Relaxed structures: Pm-3m MgAg(110) on Fm-3m CdF2(111)

4 cells of MgAg(110) on 5 of CdF2(111), with [001] along [1-21]; the film is strained by +2.3% and +0.2% in the plane and −0.3% along its normal. The learned potential PET-MAD placed the film on the substrate, for up to three pairs of terminations. DFT then relaxed up to 6 Å on each side of the interface, with the rest of the substrate held and the rest of the film rigid, and the same atoms of each slab alone.

The interface (20 Ag, 30 Cd, 60 F and 20 Mg atoms), relaxed in r2SCAN+rVV10:
130
Lattice="0 6.5872 0 -9.5078 -3.2936 0 0 0 43.2" pbc="T T F"
F -9.506 -3.29 7.344
F -7.605 0.004 7.344
F -3.802 0.004 7.344
F -5.703 3.297 7.344
F -1.9 3.297 7.344
Cd -7.603 -2.194 8.123
Cd -9.504 1.1 8.123
Cd -5.701 1.1 8.123
Cd -1.898 1.1 8.123
Cd -3.8 4.394 8.123
F -9.506 -1.096 8.918
F -5.703 -1.096 8.918
F -7.604 2.197 8.918
F -3.801 2.197 8.918
F -1.899 5.491 8.918
F -7.605 -2.195 10.462
F -9.507 1.099 10.462
F -5.704 1.099 10.462
F -1.9 1.099 10.462
F -3.802 4.393 10.462
Cd -5.704 -1.098 11.224
Cd -7.606 2.196 11.224
Cd -3.803 2.196 11.224
Cd 0.001 2.196 11.224
Cd -1.901 5.489 11.224
F -7.607 0 12.007
F -3.803 0 12.007
F 0 0 12.007
F -5.705 3.293 12.007
F -1.902 3.293 12.007
F -5.705 -1.098 13.546
F -7.606 2.196 13.546
F -3.803 2.196 13.546
F 0 2.196 13.546
F -1.902 5.489 13.546
Cd -7.606 0 14.322
Cd -3.803 0 14.322
Cd 0 0 14.322
Cd -5.705 3.294 14.322
Cd -1.902 3.294 14.322
F -7.606 -2.196 15.099
F -5.705 1.098 15.099
F -1.902 1.098 15.099
F -3.803 4.391 15.099
F 0 4.391 15.099
F -7.606 0 16.651
F -3.803 0 16.651
F 0 0 16.651
F -5.705 3.294 16.651
F -1.902 3.294 16.651
Cd -7.606 -2.196 17.428
Cd -5.705 1.098 17.428
Cd -1.902 1.098 17.428
Cd -3.803 4.391 17.428
Cd 0 4.391 17.428
F -5.705 -1.098 18.204
F -7.606 2.196 18.204
F -3.803 2.196 18.204
F 0 2.196 18.204
F -1.902 5.489 18.204
F -5.706 1.101 19.736
F -7.615 -2.216 19.78
F -1.881 1.108 19.768
F -3.793 4.371 19.781
F -0.021 4.399 19.767
Cd -5.705 -1.126 20.42
Cd -7.638 2.222 20.536
Cd -3.772 2.223 20.537
Cd -0.046 2.183 20.565
Cd -1.855 5.478 20.564
F -7.629 0.025 21.184
F -3.783 0.026 21.18
F -0.01 0.016 21.418
F -5.706 3.13 21.394
F -1.888 3.312 21.422
F -5.706 -1.23 22.64
F -9.452 -1.06 22.974
F -7.728 2.185 23.026
F -3.683 2.188 23.024
F -1.959 5.538 22.967
Cd -7.484 -0.05 23.378
Cd -3.929 -0.048 23.374
Cd -5.705 3.167 23.698
Cd -0.069 0.041 23.928
Cd -1.832 3.343 23.921
F -5.705 0.935 24.362
F -7.274 -1.986 24.627
F -4.138 4.604 24.628
F -8.22 0.297 25.48
F -3.177 0.298 25.469
Mg -7.976 -1.463 26.366
Mg -3.418 5.129 26.359
Mg -3.268 1.89 26.549
Ag -0.733 0.24 26.649
Mg -8.121 1.893 26.552
Ag -1.157 3.543 26.638
Ag -5.695 0.389 26.936
Ag -5.694 3.334 26.912
Ag -8.102 0.207 28.91
Ag -3.28 0.202 28.906
Mg -0.95 1.887 28.919
Ag -8.057 3.572 28.884
Ag -3.344 3.574 28.879
Mg -0.934 5.171 28.926
Mg -5.696 -1.397 28.976
Mg -5.697 1.872 29.123
Mg -8.071 -1.412 31.282
Ag -5.694 0.235 31.282
Ag -0.94 0.235 31.282
Mg -8.071 1.882 31.282
Mg -3.317 1.882 31.282
Ag -5.694 3.529 31.282
Ag -0.94 3.529 31.282
Mg -3.317 5.176 31.282
Mg -5.694 -1.412 33.541
Mg -5.694 1.881 33.541
Mg -0.94 1.881 33.541
Mg -0.94 5.175 33.541
Ag -8.07 0.235 33.609
Ag -3.316 0.235 33.609
Ag -8.07 3.529 33.609
Ag -3.316 3.529 33.609
Ag -5.699 0.235 35.753
Ag -0.945 0.235 35.753
Ag -5.699 3.529 35.753
Ag -0.945 3.529 35.753
Mg -8.076 -1.413 35.934
Mg -8.076 1.881 35.934
Mg -3.322 1.881 35.934
Mg -3.322 5.175 35.934

The strained slab of Pm-3m MgAg(110) alone (20 Ag and 20 Mg atoms), relaxed in r2SCAN+rVV10:
40
Lattice="0 6.5872 0 -9.5078 -3.2936 0 0 0 22.4" pbc="T T F"
Mg -8.075 -1.431 6.48
Mg -8.075 1.863 6.481
Mg -3.323 1.863 6.48
Mg -3.32 5.156 6.481
Ag -5.698 0.213 6.663
Ag -0.945 0.219 6.663
Ag -5.699 3.512 6.663
Ag -0.945 3.506 6.663
Ag -8.07 0.216 8.848
Ag -3.316 0.216 8.848
Ag -8.07 3.509 8.848
Ag -3.316 3.509 8.849
Mg -5.693 -1.431 8.893
Mg -5.694 1.863 8.89
Mg -0.939 1.863 8.893
Mg -0.94 5.157 8.89
Mg -8.072 -1.431 11.205
Ag -5.695 0.216 11.205
Ag -0.941 0.216 11.205
Mg -8.072 1.863 11.205
Mg -3.318 1.863 11.205
Ag -5.695 3.51 11.205
Ag -0.941 3.51 11.205
Mg -3.318 5.157 11.205
Mg -5.695 -1.431 13.464
Ag -8.072 0.216 13.532
Ag -3.318 0.216 13.532
Mg -5.695 1.862 13.464
Mg -0.941 1.862 13.464
Ag -8.072 3.51 13.532
Ag -3.318 3.51 13.532
Mg -0.941 5.156 13.464
Ag -5.7 0.216 15.675
Ag -0.946 0.216 15.675
Ag -5.7 3.51 15.675
Ag -0.946 3.51 15.675
Mg -8.077 -1.432 15.857
Mg -8.077 1.862 15.857
Mg -3.323 1.862 15.857
Mg -3.323 5.156 15.857
